Relaxed structures from a DFT study of these cases:
- bulk polar (Pca21) Hf0.5Zr0.5O2; ordered alloy, stress-free
- bulk bcc W; stress-free
- a shorted capacitor of polar (Pca21) Hf0.5Zr0.5O2 (001) between W(110) electrodes; 8 cation planes thick, ordered alloy, bcc W strained to fit the film, abrupt single-domain model

They can include metastable forms, forms that only their symmetry keeps from distorting, and reference structures, such as a clean host or a free molecule. Many lattices were held, and may come from another functional. Learned potentials proposed many of the starting structures, and made any amorphous part.

A periodic stack of film and electrode (24 Hf, 99 O, 55 W and 24 Zr atoms), relaxed in r2SCAN+rVV10 with its third lattice vector free:
202
Lattice="5.2453 0 0 0.0046 15.1053 0 -2.5634 4.3177 31.8938" pbc="T T T"
Hf 5.116 10.028 0.044
O 3.388 0.946 0.649
O 0.782 6.609 0.583
O 3.403 11.006 0.626
O 0.768 1.552 0.748
O 3.466 5.989 0.778
O 0.835 11.615 0.799
O 1.422 8.981 1.077
O 4.023 13.611 1.123
O 1.384 14.096 1.142
O 4.011 3.533 1.165
O 1.366 4.038 1.165
O 4.055 8.62 1.174
Hf 0.169 7.596 2.419
Zr 2.764 10.02 2.436
Zr 2.783 15.064 2.433
Hf 0.169 2.613 2.46
Zr 2.796 4.921 2.489
Hf 0.171 12.711 2.459
O 1.925 6.649 3.131
O 4.552 0.932 3.183
O 1.929 1.641 3.184
O 4.56 5.957 3.22
O 4.536 11.008 3.155
O 1.913 11.695 3.201
O 1.183 8.996 3.649
O 3.867 3.58 3.731
O 1.218 3.979 3.729
O 3.83 8.639 3.683
O 3.849 13.677 3.689
O 1.214 14.063 3.702
Zr 2.454 2.599 5.014
Hf -0.163 4.939 5.009
Zr 2.467 7.628 4.963
Hf -0.166 9.983 4.951
Zr 2.465 12.682 4.989
Hf -0.166 15.025 4.98
O 3.319 0.887 5.678
O 0.687 1.611 5.71
O 3.32 5.922 5.682
O 0.7 6.637 5.694
O 3.335 10.964 5.667
O 0.695 11.671 5.694
O 4.045 8.611 6.222
O 1.4 9.007 6.205
O 4.04 13.649 6.234
O 1.392 14.048 6.238
O 4.028 3.574 6.268
O 1.385 3.977 6.266
Hf 0.173 2.615 7.531
Zr 2.796 4.952 7.535
Hf 0.174 7.642 7.495
Zr 2.796 9.987 7.493
Hf 0.173 12.682 7.499
Zr 2.793 15.033 7.519
O 1.936 1.649 8.199
O 4.562 5.949 8.228
O 1.934 6.672 8.188
O 4.556 10.988 8.222
O 1.933 11.699 8.19
O 4.571 16.013 8.209
O 3.866 3.58 8.8
O 1.221 3.988 8.802
O 3.862 8.615 8.758
O 1.221 9.013 8.751
O 3.865 13.652 8.759
O 1.219 14.048 8.764
Zr 2.464 7.618 10.033
Hf -0.159 9.966 10.016
Zr 2.47 12.67 10.028
Hf -0.162 15.021 10.03
Zr 2.44 2.615 10.07
Hf -0.18 4.934 10.063
O 0.671 1.626 10.74
O 3.308 5.908 10.737
O 0.676 6.652 10.719
O 3.341 10.958 10.736
O 0.706 11.655 10.749
O 3.296 15.974 10.672
O 4.007 3.565 11.342
O 1.362 3.993 11.345
O 4.041 8.608 11.292
O 1.395 9 11.289
O 4.036 13.64 11.282
O 1.391 14.035 11.274
Hf 0.172 7.612 12.546
Zr 2.8 9.966 12.545
Hf 0.175 12.675 12.532
Zr 2.774 15.067 12.536
Hf 0.173 2.632 12.604
Zr 2.802 4.932 12.628
O 1.943 6.684 13.204
O 1.945 11.687 13.24
O -0.664 15.985 13.171
O 1.952 16.79 13.206
O -0.665 5.916 13.267
O -0.7 11.006 13.351
O 3.865 8.605 13.82
O 1.226 8.997 13.831
O 3.879 13.662 13.79
O 1.221 14.043 13.781
O 3.874 3.541 13.899
O 1.225 4.012 13.903
Zr 2.51 12.711 15.008
Hf -0.207 15.071 15.034
Zr 2.431 7.569 15.101
Hf -0.174 9.879 15.081
Zr 2.373 2.638 15.18
Hf -0.225 4.901 15.168
O 3.242 15.978 15.631
O 0.591 16.78 15.647
O 3.231 5.824 15.668
O 0.636 6.642 15.817
O 0.92 11.528 15.802
O 3.575 11.125 15.987
O 1.345 14.026 16.231
O 3.919 8.564 16.318
O 1.333 8.999 16.41
O -1.262 13.708 16.368
O 3.9 3.533 16.487
O 1.214 3.995 16.522
Hf 0.2 12.625 17.349
Hf 0.132 7.623 17.633
Zr 2.793 10.053 17.585
Zr 2.689 15.078 17.586
Hf 0.057 2.57 17.7
Zr 2.762 4.813 17.773
O 1.918 16.884 17.996
O -0.671 15.8 18.073
O -1.413 6.448 18.233
O 1.198 6.089 18.559
O -0.743 9.37 18.577
O 1.389 11.245 18.552
O -1.29 12.134 18.634
O 1.201 13.825 18.706
O 1.725 8.659 18.931
W -0.685 15.763 20.144
W 1.851 17.174 20.12
W 0.446 10.195 20.22
W -1.061 3.42 20.278
W 1.297 4.721 20.262
W -1.416 6.131 20.335
W 3.372 8.841 20.33
W 2.78 11.638 20.298
W 1.014 7.35 20.389
W -0.14 13.019 20.355
W 2.251 14.416 20.419
W 1.85 9.544 22.432
W -1.01 10.915 22.441
W 3.253 16.434 22.446
W 0.413 17.773 22.436
W 2.786 4.035 22.463
W -0.05 5.399 22.509
W 2.352 6.777 22.486
W -0.511 8.176 22.485
W 1.335 12.281 22.461
W -1.509 13.668 22.47
W 0.853 15.071 22.455
W -1.02 3.351 24.676
W 1.372 4.717 24.675
W -1.489 6.091 24.69
W 0.897 7.481 24.67
W -1.972 8.864 24.663
W 0.4 10.229 24.675
W 2.792 11.594 24.672
W -0.062 12.977 24.67
W 2.31 14.358 24.673
W -0.559 15.73 24.675
W 1.842 17.093 24.668
W 2.779 4.037 26.929
W -0.08 5.403 26.866
W 2.33 6.787 26.85
W -0.544 8.158 26.857
W 1.825 9.547 26.884
W -1.028 10.926 26.89
W 1.356 12.259 26.914
W -1.507 13.638 26.873
W 0.881 15.023 26.877
W -1.968 16.432 26.908
W 0.412 17.787 26.91
W 0.849 7.388 28.947
W -1.92 8.895 28.935
W -0.444 15.676 28.948
W 1.315 4.827 29.023
W 2.384 14.375 29.006
W -1.589 6.097 29.125
W 0.418 10.154 29.137
W 2.695 11.46 29.148
W -0.113 12.845 29.095
W -1.038 18.575 29.11
W 1.843 16.993 29.17
O -1.197 14.3 30.363
O 1.628 13.048 30.467
O 0.8 18.526 30.486
O -1.891 7.674 30.636
O 0.713 8.57 30.659
O -1.981 17.697 30.724
Zr -0.158 6.93 31.814
Hf 2.475 9.237 31.799
Zr -0.127 16.986 31.799
Hf 2.509 19.37 31.841
Zr -0.011 11.856 31.865

A periodic stack of film and electrode (24 Hf, 99 O, 55 W and 24 Zr atoms), relaxed in r2SCAN+rVV10 with its third lattice vector free:
202
Lattice="5.2453 0 0 0.0046 15.1053 0 1.7576 -4.3183 31.9968" pbc="T T T"
Hf 5.021 4.965 -0.003
O 0.681 1.581 0.604
O 0.72 6.644 0.588
O 3.382 10.952 0.577
O 3.359 0.909 0.683
O 3.333 6.003 0.682
O 0.78 11.596 0.766
O 1.362 3.961 1.149
O 3.999 3.588 1.197
O 4.032 8.613 1.163
O 1.395 8.973 1.182
O 4.02 13.6 1.203
O 1.366 14.078 1.238
Hf 0.154 2.585 2.446
Zr 2.796 -0.084 2.515
Zr 2.763 4.959 2.477
Hf 0.163 7.635 2.455
Zr 2.794 10.018 2.451
Hf 0.188 12.673 2.508
O 1.926 1.641 3.121
O 4.552 5.933 3.148
O 4.567 0.899 3.186
O 1.901 6.664 3.151
O 4.555 10.975 3.174
O 1.949 11.713 3.182
O 3.846 3.574 3.713
O 1.196 3.968 3.702
O 3.85 8.612 3.699
O 1.207 9.019 3.707
O 3.878 13.638 3.746
O 1.235 14.053 3.759
Hf 5.076 -0.101 5.024
Zr 2.45 2.599 5
Hf 5.069 4.938 4.987
Zr 2.444 7.641 4.998
Hf 5.072 9.969 4.999
Zr 2.462 12.667 5.04
O 3.303 5.908 5.642
O 3.297 0.866 5.655
O 0.678 1.615 5.685
O 0.676 6.647 5.685
O 3.314 10.937 5.677
O 0.677 11.68 5.691
O 4.02 3.568 6.247
O 1.376 3.979 6.24
O 4.02 8.594 6.253
O 1.375 9.013 6.256
O 4.024 13.636 6.276
O 1.377 14.044 6.277
Zr 2.785 -0.084 7.545
Hf 5.411 2.616 7.521
Zr 2.785 4.959 7.523
Hf 5.417 7.648 7.529
Zr 2.795 9.978 7.544
Hf 5.416 12.673 7.542
O 4.566 0.898 8.2
O 1.937 1.652 8.173
O 4.566 5.934 8.196
O 1.939 6.686 8.183
O 4.568 10.96 8.218
O 1.946 11.715 8.18
O 1.221 -1.053 8.794
O 3.865 3.578 8.775
O 1.219 3.991 8.774
O 3.873 8.6 8.796
O 1.227 9.021 8.801
O 3.869 13.641 8.794
Zr 2.451 2.606 10.048
Hf 5.071 4.949 10.046
Hf 5.068 -0.099 10.051
Zr 2.449 7.643 10.078
Hf 5.069 9.965 10.07
Zr 2.453 12.662 10.068
O 3.292 0.864 10.69
O 0.664 1.629 10.703
O 3.293 5.898 10.687
O 0.667 6.669 10.726
O 3.294 10.922 10.705
O 0.662 11.699 10.708
O 4.011 -1.473 11.315
O 1.363 -1.053 11.314
O 4.011 3.57 11.306
O 1.371 3.987 11.299
O 4.012 8.591 11.338
O 1.366 9.024 11.35
Hf 5.412 2.611 12.546
Zr 2.791 -0.095 12.574
Zr 2.79 4.962 12.578
Hf 5.429 7.65 12.601
Zr 2.808 9.99 12.612
Hf 5.416 12.668 12.572
O 4.576 0.882 13.209
O 1.938 1.655 13.178
O 4.605 5.889 13.19
O 1.975 6.721 13.193
O 4.612 10.916 13.204
O 1.973 11.757 13.163
O 3.871 -1.486 13.837
O 1.221 -1.039 13.845
O 3.881 3.547 13.846
O 1.234 3.982 13.821
O 3.905 8.577 13.879
O 1.258 9.04 13.917
Hf 5.034 -0.095 15.081
Zr 2.436 2.545 15.065
Hf 5.059 4.906 15.056
Zr 2.447 7.658 15.134
Hf 5.057 9.98 15.126
Zr 2.409 12.71 15.094
O 3.231 0.798 15.636
O 3.305 5.883 15.615
O 5.899 6.679 15.644
O 3.249 10.928 15.577
O 5.89 11.732 15.628
O 5.868 1.618 15.735
O 1.342 3.885 16.347
O 3.971 -1.505 16.393
O 1.263 -0.986 16.416
O 3.942 3.595 16.427
O 3.937 8.679 16.426
O 1.296 8.963 16.564
Hf 5.262 7.513 17.536
Hf 5.369 2.636 17.571
Zr 2.694 4.944 17.577
Zr 2.748 10.151 17.563
Hf 5.419 12.705 17.585
Zr 2.821 -0.266 17.67
O 4.739 10.827 17.935
O 2.123 12.078 17.894
O 6.001 5.675 18.007
O 3.339 6.822 18.037
O 4.118 1.185 18.093
O 1.478 1.262 18.485
W 5.972 5.381 20.013
W 4.885 10.804 19.99
W 2.124 12.309 19.999
W 4.064 1.299 20.14
W 3.201 6.817 20.051
W 4.44 -1.462 20.182
W 1.529 -0.11 20.175
W 1.324 2.657 20.154
W 3.653 4.018 20.191
W 5.504 8.171 20.314
W 2.584 9.514 20.309
W 5.926 -2.179 22.31
W 3.057 -0.784 22.337
W 5.021 3.347 22.334
W 2.155 4.719 22.315
W 4.536 6.076 22.348
W 3.551 11.597 22.34
W 5.468 0.603 22.356
W 2.608 1.954 22.353
W 1.667 7.419 22.374
W 4.043 8.838 22.376
W 6.418 10.254 22.36
W 2.132 -2.833 24.536
W 3.561 4.019 24.537
W 5.944 5.383 24.537
W 3.095 6.765 24.541
W 2.612 9.517 24.55
W 4.991 10.891 24.547
W 4.512 -1.461 24.55
W 1.641 -0.109 24.555
W 4.035 1.277 24.564
W 6.434 2.657 24.553
W 5.487 8.139 24.554
W 3.545 -3.55 26.75
W 4.528 6.087 26.747
W 5.934 -2.172 26.76
W 3.077 -0.771 26.794
W 5.448 0.599 26.789
W 2.579 1.935 26.777
W 4.983 3.322 26.755
W 2.145 4.726 26.75
W 1.678 7.452 26.764
W 4.058 8.815 26.764
W 6.415 10.183 26.755
W 4.578 -1.571 28.835
W 5.931 5.416 28.817
W 2.166 -2.967 28.883
W 6.403 2.773 28.912
W 3.476 3.931 28.908
W 2.639 9.454 28.874
W 1.596 -0.15 28.991
W 3.979 1.348 29.041
W 3.209 6.715 29.008
W 5.418 8.101 29.015
W 5.113 10.839 29.019
O 3.803 -2.933 30.217
O 5.824 1.33 30.192
O 6.663 6.815 30.195
O 3.013 0.185 30.549
O 5.686 -1.049 30.619
O 5.867 4.156 30.572
O 3.249 4.991 30.65
O 5.319 9.572 30.668
O 2.677 9.33 30.835
Zr 4.249 3.387 31.904
Hf 6.82 10.619 31.95
Zr 4.23 -1.762 31.976
Hf 6.894 5.639 31.956
Zr 4.188 8.37 31.986
